Relaxed structures: In0.8125Ga0.1875As/In0.75Al0.25As on In0.625Al0.375As(001)

Each layer is strained to the substrate's lattice, and an alloy is one quasirandom cell.

A superlattice of the two layers (Al5As48Ga5In38), relaxed in r2SCAN:
96
Lattice="8.3835 0 0 0 8.3835 0 0 0 36.3551" pbc="T T T"
Ga 4.212 4.223 0.812
In 8.365 4.22 0.813
In 4.208 8.357 0.805
In 8.356 8.351 0.816
As 2.196 4.2 2.216
As 6.19 4.29 2.304
As 2.103 8.381 2.329
As 6.266 8.272 2.417
In 2.139 2.137 3.818
In 6.252 2.125 3.813
Ga 6.243 6.244 3.827
In 2.127 6.252 3.83
As 8.281 6.269 5.228
As 0.003 2.1 5.31
As 4.283 6.194 5.346
As 4.197 2.193 5.427
Ga 4.216 4.211 6.83
In 8.371 4.207 6.834
In 4.208 8.367 6.84
In 8.364 8.357 6.833
As 2.201 4.206 8.265
As 6.191 4.192 8.294
As 6.278 0.002 8.412
As 2.105 8.378 8.383
In 2.141 2.139 9.904
In 6.251 2.136 9.912
In 2.139 6.253 9.899
In 6.249 6.251 9.905
As 8.378 2.103 11.423
As 0.002 6.279 11.396
As 4.207 2.198 11.546
As 4.194 6.194 11.52
Ga 4.213 4.214 12.978
In 8.366 4.207 12.964
In 4.209 8.373 12.985
In 8.357 8.366 12.976
As 2.192 4.192 14.373
As 2.096 0.005 14.5
As 6.196 4.277 14.463
As 6.275 8.285 14.589
In 2.132 2.141 15.991
In 6.256 2.129 15.995
In 2.122 6.247 15.983
Ga 6.247 6.239 15.978
As 8.279 6.253 17.387
As 0.005 2.117 17.499
As 4.286 6.18 17.488
As 4.191 2.201 17.598
Al 4.21 4.22 18.992
In 8.367 4.219 19.038
In 8.364 8.346 18.979
In 4.207 8.353 18.973
As 2.22 4.237 20.446
As 6.163 4.202 20.475
As 2.107 8.345 20.517
As 6.273 8.375 20.545
In 2.162 2.115 22.004
In 6.224 2.114 22.052
In 2.164 6.273 22.112
In 6.226 6.272 22.077
As 0.011 2.108 23.487
As 8.368 6.281 23.556
As 4.181 2.096 23.703
As 4.218 6.289 23.77
Al 4.207 0.025 25.079
In 8.36 0.029 25.071
Al 4.207 4.169 25.075
In 8.359 4.168 25.071
As 2.202 0.003 26.481
As 2.193 4.189 26.461
As 6.17 0.105 26.57
As 6.181 4.088 26.551
In 2.149 2.107 28.029
Al 6.232 2.109 28.022
In 2.156 6.276 28.026
In 6.232 6.278 28.021
As 8.281 2.083 29.395
As 0.003 6.304 29.499
As 4.296 2.193 29.554
As 4.193 6.192 29.66
In 8.366 0.033 31.042
Al 4.209 4.163 31.04
In 8.369 4.162 30.991
In 4.206 0.03 31.053
As 2.186 4.145 32.45
As 6.2 4.179 32.475
As 2.101 0.036 32.592
As 6.28 0.008 32.618
In 2.131 6.239 34.042
In 6.258 2.141 34.115
In 6.257 6.24 34.088
In 2.131 2.139 34.152
As 8.366 2.103 35.649
As 0.012 6.275 35.574
As 4.183 6.185 35.68
As 4.217 2.202 35.754
